Relaxed structures from a DFT study of an O vacancy near the interface of amorphous SiO2 on amorphous InGaZnO4

They can include metastable forms and reference structures, such as a clean host or a free molecule. Learned potentials proposed many of the starting structures, and made any amorphous part.

A periodic cell (Ga20In20O149Si35Zn20), relaxed in r2SCAN:
244
Lattice="11 0 0 0 11 0 0 0 26.3236" pbc="T T T"
O 7.519 9.963 0.02
Si 9.194 10.043 0.076
O 4.668 10.319 0.124
O 6.71 1.93 0.369
O 9.637 0.499 0.467
O 1.45 7.542 0.545
O 4.608 3.747 0.553
Zn 0.405 5.746 0.629
Ga 6.289 0.201 0.669
Zn 8.839 2.164 0.669
O 2.168 2.527 0.738
O 2.029 10.494 0.759
In 5.29 5.81 0.939
O 9.492 6.022 0.994
O 6.525 7.494 1.137
O 9.764 8.978 1.201
Ga 0.554 8.682 1.82
Zn 3.011 3.881 2.033
In 8.44 7.402 2.006
Zn 4.566 9.497 2.146
In 1.899 1.007 2.206
O 1.053 4.707 2.205
O 9.014 3.23 2.252
O 6.106 10.73 2.415
O 4.363 5.34 2.732
O 3.264 8.289 2.825
Ga 10.69 3.576 2.901
O 10.937 7.398 3.087
O 0.838 10.033 3.104
O 0.319 1.879 3.206
O 6.023 2.724 3.189
O 3.494 10.922 3.177
O 3.083 2.527 3.471
Zn 7.887 2.39 3.555
O 8.082 8.438 3.746
Ga 5.646 4.429 3.765
O 7.129 5.561 3.848
Zn 0.944 5.9 3.91
Ga 2.444 9.581 3.932
Zn 7.363 10.202 3.91
In 5.02 1.092 4.001
Zn 4.202 7.057 4.035
O 8.547 0.717 4.34
O 10.459 4.494 4.532
In 10.701 0.547 4.692
In 9.938 8.113 4.806
O 2.576 6.194 4.906
Zn 6.653 7.299 4.921
Ga 2.623 2.204 5.231
O 5.965 10.615 5.184
O 1.764 0.595 5.385
O 4.855 4.497 5.438
In 8.477 4.91 5.379
O 7.379 3.114 5.575
O 2.762 8.994 5.626
O 10.624 9.771 5.753
O 4.33 1.834 5.914
O 8.609 6.909 5.91
Zn 4.994 9.112 6.014
O 0.256 6.951 6.061
O 10.213 1.849 6.327
O 1.96 3.587 6.309
Ga 3.265 5 6.256
Zn 10.961 3.654 6.369
In 8.087 1.273 6.45
Ga 1.967 7.504 6.462
Ga 5.707 3.458 6.751
O 6.252 7.877 7.041
In 2.045 10.477 7.182
O 9.52 4.733 7.305
O 3.086 6.38 7.437
O 8.226 10.457 7.433
Ga 10.052 6.602 7.484
O 6.218 1.757 7.601
Zn 10.102 9.784 7.637
O 4.265 10.087 7.601
Ga 4.57 0.902 7.651
O 6.672 4.863 7.652
O 4.103 3.886 7.908
Ga 7.573 8.8 7.911
O 1.623 8.6 8.095
O 2.803 1.254 8.168
O 9.278 8.098 8.299
Zn 10.466 1.645 8.382
Ga 2.474 3.032 8.424
Zn 5.724 6.551 8.419
O 0.385 10.963 8.445
O 8.576 2.192 8.48
Ga 8.033 4.003 8.606
O 0.629 3.243 8.751
O 0.41 6.144 8.76
Ga 6.859 1.433 9.43
In 2.321 6.961 9.373
O 4.381 7.611 9.517
Ga 10.823 4.669 9.65
O 6.892 9.093 9.617
O 5.074 0.694 9.684
In 4.799 9.589 9.744
Zn 4.89 4.086 9.847
O 6.679 3.269 9.919
O 8.986 4.899 9.934
Zn 0.976 9.655 9.957
O 3.176 3.026 10.237
O 6.293 6.066 10.429
O 3.5 5.544 10.573
O 2.876 10.112 10.739
O 10.352 10.336 10.828
O 7.713 0.685 10.883
In 8.414 9.607 10.914
In 3.178 1.119 10.956
O 1.405 8.007 11.057
Ga 7.953 5.84 11.211
O 0.566 4.974 11.318
Ga 4.784 6.722 11.318
O 9.8 2.529 11.403
Zn 2.391 4.254 11.517
O 8.979 7.303 11.653
Ga 10.601 0.903 11.8
In 7.768 2.669 11.808
O 1.301 1.602 11.943
O 4.782 8.493 12.044
O 5.733 2.513 12.344
In 0.162 6.912 12.324
Zn 10.601 3.843 12.604
O 7.631 4.651 12.586
In 2.712 8.941 12.712
O 7.597 9.462 12.83
O 3.625 1.111 13.044
O 4.583 5.72 13.078
O 9.944 0.063 13.378
O 2.202 6.872 13.37
Si 5.128 1.537 13.528
O 2.466 4.17 13.453
Ga 5.771 9.198 13.523
O 5.949 0.132 13.643
O 10.25 5.51 13.63
Zn 8.527 7.884 13.555
Zn 7.926 0.214 13.657
O 10.424 8.396 13.671
O 1.383 10.17 13.753
In 5.973 4.221 13.891
Si 3.124 5.627 13.885
In 1.918 2.027 13.969
O 8.23 2.102 13.988
O 10.873 2.688 14.132
Si 10.843 9.894 14.122
O 6.644 7.758 14.407
O 4.086 9.231 14.501
O 5.117 2.531 14.777
Si 9.476 2.55 14.955
Si 9.764 5.456 15.17
O 8.657 6.65 15.397
O 9.092 4.029 15.512
O 6.36 5.298 15.539
O 3.412 5.662 15.48
Si 7.002 6.731 15.624
O 10.347 10.03 15.679
O 2.116 2.029 15.951
O 0.036 5.687 16.123
Si 4.055 9.708 16.067
O 9.72 1.552 16.199
O 5.372 10.622 16.272
O 2.739 10.527 16.5
O 7.888 10.773 16.49
Si 9.495 0.012 16.637
Si 3.583 5.133 17.006
Si 2.471 1.018 17.124
O 4.386 3.755 17.053
O 6.657 7.402 17.053
O 4.227 8.473 17.083
Si 6.501 0.205 17.246
O 6.313 1.807 17.402
O 2.086 4.969 17.632
Si 0.569 5.525 17.626
Si 4.956 2.546 17.93
Si 5.258 7.511 17.869
O 3.786 1.43 17.999
O 4.445 6.126 17.965
O 1.267 0.964 18.204
O 9.936 10.767 18.164
O 0.54 7.017 18.267
O 10.581 4.566 18.491
O 6.433 10.556 18.733
Si 10.918 0.73 19.026
O 10.065 2.085 19.271
O 5.713 8.094 19.323
O 5.332 3.121 19.409
O 2.564 8.136 19.596
Si 1.119 7.408 19.708
Si 10.326 3.592 19.755
Si 5.833 9.621 19.897
O 4.307 9.983 20.331
O 0.268 0.06 20.447
O 3.091 4.034 20.432
O 0.125 8.421 20.486
O 1.308 6.055 20.562
O 0.63 3.536 20.7
Si 4.673 3.869 20.66
O 9.097 4.119 20.699
O 5.231 5.379 20.883
Si 3.292 8.849 20.863
Si 1.747 4.605 21.092
Si 0.568 9.748 21.32
O 6.689 9.783 21.255
O 4.015 7.683 21.742
O 2.136 9.593 21.717
O 4.929 3.021 22.013
Si 4.976 6.431 22.082
Si 8.799 3.952 22.279
O 6.449 6.977 22.431
O 7.515 3.015 22.517
O 1.89 4.761 22.689
O 10.76 9.854 22.696
O 8.887 8.02 22.841
Si 6.674 10.355 22.788
O 6.027 0.837 22.876
Si 6.072 2.437 22.983
O 10.122 3.412 23.031
O 8.498 5.392 23.033
Si 7.829 6.873 23.218
O 8.247 10.558 23.171
O 4.326 5.619 23.358
Si 9.397 9.461 23.42
O 5.932 9.374 23.818
Si 2.87 5.109 23.909
O 5.746 2.92 24.498
Si 10.538 3.43 24.603
O 2.277 6.382 24.747
O 0.719 2.358 24.85
O 2.926 3.746 24.795
O 7.553 6.936 24.826
O 9.707 9.395 25.003
O 2.991 0.969 25.09
O 2.768 9.117 25.063
O 10.865 4.93 25.189
Si 2.236 2.406 25.446
O 9.114 3.151 25.368
In 8.666 5.259 25.627
In 6.119 8.414 25.583
Si 2.662 7.62 25.725
Si 3.078 10.522 25.865
Si 5.92 3.244 26.072
O 4.217 7.309 26.187
O 6.824 4.597 26.305

A periodic cell (Ga20In20O149Si35Zn20), relaxed in r2SCAN:
244
Lattice="11 0 0 0 11 0 0 0 26.3236" pbc="T T T"
O 7.586 9.97 0.14
Si 9.266 10.081 0.112
O 6.718 1.902 0.412
O 9.711 0.541 0.502
Zn 0.439 5.761 0.534
O 1.486 7.491 0.495
Zn 8.827 2.171 0.649
O 4.63 3.732 0.58
Ga 6.258 0.16 0.72
O 2.131 2.504 0.736
O 2.107 10.428 0.793
In 5.384 5.804 0.916
O 9.537 5.985 0.956
O 6.677 7.428 1.136
O 9.919 9.017 1.185
Ga 0.739 8.674 1.914
Zn 3.018 3.85 1.965
In 8.624 7.483 1.975
In 1.885 0.959 2.185
O 1.09 4.773 2.199
O 9.07 3.221 2.255
O 6.167 10.863 2.502
O 4.308 5.391 2.682
Ga 10.722 3.663 2.907
O 2.208 8.175 3.048
O 10.66 7.41 3.071
O 0.68 10.285 3.129
O 6.022 2.845 3.238
O 3.542 10.722 3.242
Zn 5.051 9.282 3.292
O 0.495 2.059 3.358
O 3.179 2.435 3.417
Zn 7.872 2.494 3.537
Zn 3.797 7.154 3.633
Ga 5.575 4.538 3.785
Zn 0.941 6.083 3.779
O 8.071 8.527 3.756
In 4.98 1.15 3.911
Zn 7.485 10.337 3.929
O 7.028 5.684 3.962
Ga 2.225 9.745 4.095
O 8.552 0.853 4.393
O 10.401 4.583 4.53
In 10.701 0.626 4.663
In 9.925 8.203 4.845
O 2.53 6.211 4.904
Zn 6.785 7.422 4.925
O 5.811 10.441 4.998
Ga 2.619 2.195 5.184
O 1.814 0.548 5.381
In 8.46 4.989 5.393
O 4.821 4.569 5.462
O 7.368 3.193 5.631
O 2.786 9.019 5.717
O 10.697 9.838 5.776
O 4.345 1.855 5.898
O 8.601 6.993 5.961
O 0.23 7.03 6.103
Zn 4.827 9.206 6.123
Ga 3.206 5.023 6.22
O 10.269 1.902 6.35
O 1.955 3.582 6.255
Zn 10.956 3.734 6.303
In 8.148 1.399 6.497
Ga 1.946 7.53 6.481
Ga 5.69 3.499 6.741
O 6.168 7.912 6.872
O 8.181 10.449 7.219
In 1.998 10.513 7.245
O 9.505 4.795 7.317
O 3.041 6.375 7.445
Ga 10.03 6.671 7.516
O 6.212 1.777 7.613
Zn 10.048 9.856 7.627
Ga 4.529 0.985 7.677
O 6.639 4.924 7.671
O 4.228 10.169 7.689
Ga 7.516 8.832 7.799
O 4.1 3.893 7.922
O 2.755 1.309 8.167
O 1.609 8.636 8.153
O 9.214 8.171 8.309
Zn 10.495 1.728 8.404
Ga 2.465 3.085 8.444
Zn 5.664 6.57 8.372
O 0.331 0.004 8.48
O 8.585 2.246 8.488
Ga 8.016 4.056 8.609
O 0.634 3.323 8.754
O 0.372 6.224 8.803
Ga 6.808 1.473 9.446
In 2.314 6.992 9.39
O 4.389 7.638 9.475
O 6.854 9.157 9.507
O 5.028 0.754 9.717
Ga 10.807 4.726 9.659
In 4.773 9.627 9.785
O 6.671 3.307 9.922
Zn 4.879 4.11 9.854
O 8.974 4.92 9.949
Zn 0.946 9.652 9.978
O 3.161 3.059 10.255
O 6.291 6.102 10.435
O 3.49 5.58 10.573
O 7.7 0.687 10.843
O 2.853 10.135 10.753
O 10.325 10.319 10.849
In 8.383 9.587 10.856
In 3.152 1.147 10.977
O 1.407 8.016 11.088
Ga 7.94 5.855 11.227
O 0.553 4.991 11.331
Ga 4.785 6.737 11.32
O 9.79 2.522 11.403
Zn 2.383 4.29 11.529
O 8.97 7.322 11.645
Ga 10.582 0.892 11.809
In 7.764 2.669 11.813
O 1.278 1.603 11.955
O 4.774 8.515 12.021
O 5.728 2.512 12.336
In 0.158 6.919 12.35
Zn 10.59 3.843 12.604
O 7.623 4.653 12.588
In 2.7 8.95 12.726
O 7.573 9.473 12.779
O 3.614 1.124 13.055
O 4.576 5.732 13.074
O 9.928 0.065 13.394
O 2.196 6.878 13.392
Si 5.122 1.546 13.528
O 2.461 4.177 13.457
Zn 8.517 7.914 13.542
Ga 5.763 9.209 13.515
O 5.941 0.139 13.641
O 10.237 5.511 13.634
Zn 7.918 0.208 13.657
O 10.411 8.403 13.684
O 1.37 10.181 13.756
In 5.97 4.231 13.893
Si 3.122 5.632 13.897
In 1.901 2.034 13.983
O 8.219 2.102 13.983
O 10.857 2.694 14.136
Si 10.835 9.9 14.137
O 6.654 7.777 14.393
O 4.079 9.222 14.491
O 5.117 2.543 14.773
Si 9.459 2.552 14.958
Si 9.753 5.458 15.178
O 8.655 6.659 15.4
O 9.07 4.033 15.508
O 6.352 5.319 15.529
O 3.423 5.649 15.485
Si 7.002 6.748 15.618
O 10.355 10.037 15.693
O 2.106 2.027 15.961
O 0.028 5.675 16.131
Si 4.048 9.696 16.064
O 9.704 1.555 16.201
O 5.371 10.601 16.257
O 2.732 10.521 16.483
O 7.885 10.762 16.469
Si 9.487 0.014 16.645
Si 3.587 5.116 17.013
O 6.647 7.421 17.039
Si 2.461 1.005 17.126
O 4.392 3.74 17.064
O 4.211 8.46 17.077
Si 6.498 0.186 17.236
O 6.307 1.786 17.386
O 2.086 4.947 17.624
Si 0.569 5.506 17.633
Si 4.956 2.522 17.936
Si 5.25 7.507 17.867
O 3.782 1.41 17.995
O 4.449 6.115 17.961
O 1.256 0.937 18.201
O 9.916 10.765 18.172
O 0.554 6.997 18.274
O 10.582 4.545 18.494
O 6.435 10.534 18.717
Si 10.912 0.71 19.04
O 10.066 2.069 19.284
O 5.717 8.079 19.317
O 5.343 3.075 19.416
O 2.588 8.109 19.598
Si 1.143 7.381 19.716
Si 10.322 3.578 19.767
Si 5.85 9.604 19.897
O 4.326 9.961 20.336
O 0.273 0.028 20.45
O 3.094 3.977 20.408
O 0.15 8.393 20.494
O 1.339 6.023 20.559
O 0.628 3.519 20.705
Si 4.674 3.826 20.664
O 9.087 4.11 20.697
O 5.222 5.341 20.864
Si 3.316 8.82 20.868
Si 1.767 4.568 21.089
O 6.721 9.771 21.238
Si 0.592 9.721 21.328
O 4.033 7.649 21.745
O 2.162 9.573 21.713
O 4.921 2.985 22.022
Si 5.001 6.394 22.071
Si 8.79 3.954 22.283
O 6.48 6.941 22.376
O 7.495 3.033 22.53
O 1.937 4.714 22.681
O 10.805 9.82 22.713
Si 6.733 10.343 22.776
O 6.048 0.809 22.867
O 8.892 8.033 22.864
Si 6.071 2.408 22.995
O 10.113 3.385 23.012
O 8.524 5.401 23.035
O 8.311 10.599 23.102
Si 7.828 6.882 23.221
O 4.376 5.563 23.347
Si 9.419 9.477 23.422
O 6.081 9.316 23.812
Si 2.917 5.063 23.903
O 5.738 2.861 24.518
Si 10.548 3.416 24.579
O 2.349 6.351 24.721
O 0.722 2.335 24.822
O 2.946 3.705 24.804
O 7.527 6.918 24.82
O 9.7 9.449 25.005
O 2.978 0.931 25.119
O 10.897 4.917 25.131
O 2.827 9.085 25.067
Si 2.23 2.366 25.436
O 9.127 3.156 25.359
In 8.673 5.265 25.599
Si 2.717 7.584 25.716
In 6.146 8.462 25.657
Si 3.158 10.478 25.886
Si 5.93 3.2 26.088
O 4.27 7.282 26.211
O 6.849 4.546 26.293
O 4.774 10.33 26.293

A periodic cell (Ga20In20O149Si35Zn20, charge +2), relaxed in r2SCAN:
244
Lattice="11 0 0 0 11 0 0 0 26.3236" pbc="T T T"
Si 9.325 10.1 0.166
O 4.698 10.247 0.184
O 7.63 9.962 0.283
O 6.711 1.874 0.38
O 4.631 3.708 0.568
Zn 0.443 5.743 0.602
O 1.625 7.404 0.562
Ga 6.262 0.154 0.724
O 9.789 0.532 0.665
Zn 8.814 2.139 0.668
O 2.141 2.439 0.711
O 1.948 10.29 0.727
In 5.42 5.759 0.858
O 9.527 5.974 1.01
O 10.027 8.962 1.129
O 6.59 7.478 1.193
Ga 0.892 8.719 1.798
Zn 2.942 3.843 1.923
In 8.589 7.539 1.853
In 1.607 0.901 2.027
O 1.042 4.684 2.209
O 8.992 3.201 2.27
O 6.063 0.012 2.556
O 4.326 5.426 2.628
Zn 4.683 9.499 2.745
O 2.963 8.546 2.817
Ga 10.653 3.594 2.889
O 3.396 0.076 3.096
O 6.082 3.041 3.103
O 0.16 7.448 3.078
O 0.732 10.152 3.133
O 0.345 1.938 3.291
Zn 3.31 6.842 3.401
O 3.076 2.727 3.526
In 4.828 1.509 3.593
Zn 7.854 2.47 3.613
O 8.336 8.589 3.608
Ga 5.591 4.659 3.804
Zn 7.334 10.214 3.872
Zn 0.768 5.83 4.001
O 7 5.81 4.027
Ga 2.311 9.928 4.122
O 8.387 0.742 4.433
O 10.365 4.494 4.543
O 5.708 9.064 4.453
In 10.613 0.578 4.688
In 10.098 8.209 4.718
O 2.478 6.083 4.911
Zn 6.962 7.575 4.958
Ga 2.63 2.149 5.236
O 1.776 0.503 5.33
In 8.427 5.034 5.436
O 4.812 4.482 5.451
O 7.392 3.198 5.581
O 2.781 8.961 5.626
O 4.388 1.591 5.701
O 10.714 9.823 5.795
O 8.703 7.057 5.863
O 0.265 6.966 6.052
Zn 4.798 9.016 6.166
O 1.946 3.537 6.302
Ga 3.233 4.963 6.283
O 10.242 1.855 6.352
Zn 10.932 3.685 6.414
In 8.14 1.405 6.533
Ga 1.95 7.513 6.494
Ga 5.759 3.552 6.772
O 6.221 7.862 6.998
O 8.125 10.426 7.189
In 1.971 10.475 7.228
O 9.504 4.82 7.305
O 3.097 6.389 7.419
Ga 10.058 6.685 7.491
Ga 4.54 0.946 7.601
O 6.189 1.81 7.563
O 6.7 4.946 7.646
Zn 10.016 9.845 7.621
O 4.264 10.126 7.615
O 4.099 3.857 7.875
Ga 7.52 8.834 7.901
O 2.757 1.31 7.96
O 1.614 8.603 8.091
O 9.233 8.155 8.304
Ga 2.433 3.042 8.412
Zn 10.452 1.679 8.502
O 8.566 2.256 8.498
Zn 5.725 6.593 8.473
O 0.322 10.972 8.486
O 0.59 3.3 8.726
Ga 8.014 4.066 8.66
O 0.417 6.192 8.748
In 2.321 6.997 9.396
Ga 6.744 1.502 9.456
O 4.364 7.659 9.513
O 4.978 0.765 9.637
O 6.865 9.189 9.591
Ga 10.814 4.735 9.659
In 4.77 9.64 9.815
O 6.63 3.333 9.903
Zn 4.831 4.094 9.87
O 8.983 4.958 9.951
Zn 0.918 9.695 10.048
O 3.108 3.027 10.205
O 6.307 6.152 10.437
O 3.517 5.55 10.557
O 2.84 10.165 10.743
O 7.64 0.718 10.833
O 10.301 10.402 10.871
In 3.142 1.161 11.049
In 8.363 9.662 10.972
O 1.393 8.034 11.066
O 0.553 5.009 11.323
Ga 7.948 5.878 11.252
Ga 4.784 6.747 11.345
O 9.763 2.54 11.412
Zn 2.369 4.281 11.518
O 8.963 7.35 11.675
Ga 10.578 0.939 11.893
In 7.738 2.635 11.868
O 1.273 1.661 11.987
O 4.774 8.546 12.032
O 5.681 2.499 12.308
In 0.153 6.945 12.361
Zn 10.561 3.876 12.607
O 7.602 4.645 12.575
In 2.707 8.962 12.764
O 7.593 9.513 12.891
O 3.593 1.126 13.102
O 4.578 5.752 13.068
O 9.913 0.083 13.443
O 2.467 4.194 13.444
O 2.2 6.892 13.37
Si 5.111 1.558 13.539
O 10.228 5.536 13.638
Zn 8.523 7.916 13.589
Ga 5.758 9.22 13.553
O 5.928 0.156 13.67
O 10.422 8.421 13.701
O 1.365 10.207 13.742
Zn 7.9 0.202 13.902
In 5.97 4.258 13.913
Si 3.123 5.649 13.894
In 1.896 2.086 14.028
O 8.207 2.123 14.024
O 10.842 2.717 14.131
Si 10.84 9.917 14.162
O 6.617 7.745 14.378
O 4.072 9.227 14.517
O 5.126 2.571 14.769
Si 9.46 2.584 14.986
Si 9.755 5.492 15.191
O 8.645 6.688 15.396
O 9.081 4.066 15.528
O 3.427 5.662 15.477
O 6.364 5.314 15.56
Si 6.988 6.757 15.628
O 10.378 10.053 15.724
O 2.096 2.067 15.999
O 0.03 5.726 16.134
Si 4.038 9.708 16.092
O 9.724 1.578 16.217
O 5.382 10.587 16.278
O 7.892 10.802 16.425
O 2.733 10.557 16.489
Si 9.503 0.037 16.662
O 4.383 3.744 17.048
Si 3.586 5.126 17.01
O 6.629 7.456 17.032
O 4.182 8.473 17.11
Si 6.506 0.191 17.246
Si 2.455 1.031 17.155
O 6.3 1.787 17.395
O 2.084 4.968 17.617
Si 0.571 5.535 17.636
Si 4.955 2.542 17.937
Si 5.239 7.516 17.875
O 3.777 1.433 18.023
O 4.456 6.115 17.96
O 1.241 0.946 18.218
O 9.891 10.79 18.197
O 0.561 7.014 18.301
O 10.581 4.565 18.485
O 6.48 10.526 18.725
Si 10.897 0.736 19.061
O 10.045 2.094 19.296
O 5.72 8.076 19.326
O 5.359 3.132 19.401
O 2.601 8.086 19.639
Si 1.137 7.396 19.747
Si 10.336 3.602 19.76
Si 5.86 9.601 19.897
O 4.336 9.97 20.326
O 3.13 4.097 20.396
O 0.263 0.066 20.477
O 0.156 8.433 20.506
Si 4.705 3.898 20.644
O 1.285 6.049 20.624
O 0.664 3.513 20.668
O 9.13 4.161 20.722
O 5.301 5.393 20.886
Si 3.331 8.835 20.882
Si 1.767 4.588 21.081
O 6.705 9.732 21.266
Si 0.609 9.756 21.338
O 2.18 9.603 21.721
O 4.063 7.683 21.788
O 4.928 3.037 22
Si 5.02 6.418 22.101
Si 8.819 3.981 22.295
O 7.51 3.08 22.54
O 6.474 6.97 22.523
O 1.924 4.655 22.686
O 10.835 9.844 22.738
O 6.055 0.846 22.796
Si 6.743 10.383 22.764
O 8.903 8.069 22.925
Si 6.078 2.44 22.952
O 10.132 3.392 23.033
O 8.561 5.417 23.099
O 8.324 10.644 23.062
O 4.367 5.546 23.343
Si 7.869 6.898 23.284
Si 9.432 9.536 23.419
Si 2.926 4.995 23.881
O 6.094 9.452 23.906
O 5.728 2.842 24.494
Si 10.564 3.366 24.594
O 2.342 6.253 24.748
O 0.732 2.269 24.813
O 2.973 3.623 24.776
O 7.608 6.936 24.905
O 9.684 9.578 25.011
O 2.864 9.002 25.06
O 2.983 0.839 25.158
O 10.907 4.852 25.21
Si 2.245 2.301 25.403
O 9.144 3.088 25.374
In 8.722 5.212 25.608
In 6.184 8.435 25.639
Si 2.776 7.491 25.688
Si 3.119 10.383 25.903
Si 5.925 3.178 26.052
O 4.34 7.214 26.127
O 6.867 4.516 26.259

A periodic cell (Ga20In20O149Si35Zn20, charge +1, net moment 1 μB), relaxed in r2SCAN:
244
Lattice="11 0 0 0 11 0 0 0 26.3236" pbc="T T T"
Si 9.375 10.098 0.107
O 4.798 10.229 0.082
O 6.801 1.837 0.316
O 7.688 9.901 0.252
O 4.721 3.659 0.52
Zn 0.585 5.672 0.529
O 9.792 0.549 0.551
O 1.702 7.394 0.595
Ga 6.325 0.134 0.711
Zn 8.856 2.156 0.68
O 2.182 2.459 0.705
In 5.485 5.662 0.833
O 2.066 10.33 0.773
O 9.676 5.919 0.907
O 10.173 9.028 1.072
O 6.786 7.301 1.302
Ga 1.017 8.775 1.845
In 8.967 7.521 1.854
Zn 2.929 3.825 1.987
In 1.773 0.967 2.129
O 1.074 4.711 2.219
O 9.004 3.219 2.263
O 6.121 10.908 2.482
O 4.283 5.329 2.57
Ga 10.651 3.653 2.916
O 2.773 8.507 2.893
Zn 4.7 9.444 2.943
O 10.93 7.508 3.077
O 0.746 10.237 3.144
O 6.008 2.826 3.18
O 3.424 10.984 3.166
O 0.391 2.005 3.313
Zn 3.414 6.834 3.404
Zn 6.442 7.479 3.357
O 3.139 2.581 3.506
O 8.161 8.519 3.537
Zn 7.87 2.564 3.642
Ga 5.467 4.456 3.774
In 4.952 1.194 3.891
O 6.859 5.679 3.926
Zn 0.695 5.931 4.026
Zn 7.359 10.262 3.954
Ga 2.265 9.928 4.207
O 8.442 0.796 4.416
O 10.302 4.598 4.507
In 10.627 0.611 4.668
In 9.89 8.198 4.817
O 5.549 10.1 4.766
O 2.443 6.129 4.878
Ga 2.603 2.215 5.236
O 1.802 0.538 5.39
O 4.744 4.519 5.45
O 7.315 3.202 5.591
In 7.976 5.248 5.705
O 2.807 8.986 5.693
O 10.685 9.828 5.747
O 4.356 1.803 5.894
O 0.234 7.009 6.059
O 8.646 7.139 6.103
O 10.232 1.894 6.337
O 1.878 3.577 6.304
Zn 10.788 3.77 6.254
Ga 3.158 5.007 6.26
Zn 4.894 9.087 6.253
In 8.124 1.403 6.521
Ga 1.916 7.559 6.507
Ga 5.611 3.432 6.736
O 6.116 7.874 7.112
O 8.134 10.403 7.13
O 9.426 4.825 7.32
In 1.994 10.499 7.284
O 3.027 6.398 7.431
Ga 10.018 6.716 7.516
O 6.191 1.751 7.62
O 6.65 4.894 7.575
Zn 10.013 9.865 7.602
Ga 4.507 0.961 7.745
O 4.193 10.154 7.717
Ga 7.531 8.79 7.834
O 4.061 3.883 7.909
O 2.722 1.324 8.117
O 1.563 8.623 8.131
Zn 10.473 1.724 8.42
Ga 2.395 3.086 8.434
O 9.249 8.216 8.412
O 8.56 2.237 8.498
Zn 5.646 6.609 8.486
O 0.301 10.996 8.469
Ga 7.991 4.046 8.63
O 0.576 3.311 8.795
O 0.365 6.199 8.767
In 2.27 6.99 9.407
Ga 6.775 1.486 9.477
O 6.858 9.234 9.542
O 4.296 7.665 9.564
O 4.989 0.776 9.726
Ga 10.766 4.737 9.671
In 4.774 9.634 9.84
O 6.622 3.335 9.896
Zn 4.813 4.088 9.882
O 8.933 4.943 9.955
Zn 0.9 9.679 10.015
O 3.101 3.046 10.237
O 6.261 6.146 10.422
O 3.473 5.551 10.57
O 2.818 10.157 10.761
O 7.669 0.73 10.876
In 8.376 9.624 10.894
O 10.303 10.388 10.87
In 3.107 1.16 11.018
O 1.365 8.036 11.082
Ga 7.911 5.892 11.231
O 0.521 5.026 11.333
Ga 4.738 6.751 11.339
O 9.759 2.567 11.424
Zn 2.333 4.282 11.526
O 8.943 7.35 11.661
In 7.735 2.693 11.846
Ga 10.555 0.944 11.853
O 1.25 1.66 11.985
O 4.763 8.547 12.039
O 5.687 2.533 12.323
In 0.128 6.949 12.365
Zn 10.568 3.879 12.626
O 7.572 4.685 12.58
In 2.686 8.974 12.743
O 7.568 9.512 12.819
O 3.586 1.142 13.077
O 4.55 5.76 13.07
O 9.911 0.1 13.428
O 2.175 6.905 13.385
Si 5.099 1.57 13.529
O 2.435 4.203 13.455
Ga 5.751 9.235 13.537
O 10.208 5.542 13.647
Zn 8.502 7.941 13.564
O 5.919 0.167 13.658
Zn 7.899 0.234 13.726
O 10.396 8.437 13.697
O 1.357 10.212 13.752
In 5.941 4.263 13.905
Si 3.096 5.656 13.894
In 1.881 2.071 14.012
O 8.197 2.137 14.007
O 10.836 2.726 14.156
Si 10.827 9.931 14.154
O 6.632 7.779 14.384
O 4.064 9.237 14.508
O 5.102 2.571 14.77
Si 9.44 2.584 14.985
Si 9.738 5.489 15.197
O 8.641 6.691 15.418
O 9.056 4.066 15.534
O 6.344 5.336 15.541
O 3.413 5.666 15.477
Si 6.986 6.77 15.622
O 10.378 10.068 15.719
O 2.108 2.066 15.982
O 0.024 5.705 16.135
Si 4.033 9.705 16.082
O 9.689 1.582 16.222
O 5.381 10.574 16.283
O 2.733 10.556 16.492
O 7.896 10.762 16.47
Si 9.496 0.036 16.664
O 4.401 3.745 17.031
Si 3.587 5.115 16.999
O 6.617 7.457 17.03
Si 2.465 1.037 17.141
O 4.165 8.462 17.094
Si 6.51 0.176 17.247
O 6.313 1.777 17.375
O 2.088 4.931 17.61
Si 0.583 5.516 17.628
Si 4.971 2.537 17.911
Si 5.224 7.511 17.863
O 3.789 1.435 18.007
O 4.443 6.109 17.957
O 1.257 0.974 18.212
O 9.918 10.796 18.195
O 0.604 7.002 18.278
O 10.594 4.564 18.497
O 6.468 10.533 18.736
Si 10.92 0.74 19.058
O 10.067 2.094 19.319
O 5.707 8.068 19.314
O 5.38 3.126 19.373
O 2.642 8.075 19.63
Si 1.177 7.387 19.724
Si 10.359 3.604 19.775
Si 5.872 9.585 19.896
O 3.151 4.071 20.401
O 4.358 9.963 20.353
O 0.309 0.06 20.464
O 0.189 8.428 20.466
Si 4.73 3.873 20.628
O 1.321 6.045 20.606
O 0.688 3.521 20.683
O 9.154 4.171 20.732
O 5.32 5.368 20.869
Si 3.363 8.811 20.887
Si 1.8 4.591 21.088
Si 0.642 9.74 21.314
O 6.739 9.678 21.251
O 2.204 9.572 21.719
O 4.093 7.654 21.786
O 4.97 2.991 21.964
Si 5.055 6.39 22.091
Si 8.85 3.951 22.302
O 7.55 3.03 22.512
O 6.519 6.927 22.488
O 1.967 4.694 22.69
O 10.863 9.811 22.707
O 6.087 0.789 22.764
Si 6.783 10.328 22.751
Si 6.116 2.384 22.916
O 8.941 8.021 22.894
O 10.171 3.353 23.012
O 8.367 10.609 23.017
O 8.579 5.377 23.133
O 4.422 5.518 23.338
Si 7.888 6.877 23.288
Si 9.462 9.494 23.383
Si 2.981 4.983 23.893
O 6.182 9.373 23.892
O 5.765 2.788 24.448
Si 10.64 3.33 24.568
O 0.803 2.228 24.777
O 3.025 3.599 24.756
O 2.452 6.232 24.806
O 7.63 6.929 24.907
O 9.714 9.518 24.968
O 0.022 4.819 25.135
O 2.918 8.985 25.091
O 3.05 0.833 25.158
Si 2.302 2.284 25.405
O 9.231 3.079 25.365
In 8.795 5.186 25.556
Si 2.862 7.487 25.741
In 6.257 8.429 25.698
Si 3.199 10.382 25.913
Si 6.003 3.128 25.999
O 6.942 4.473 26.178
O 4.441 7.222 26.193
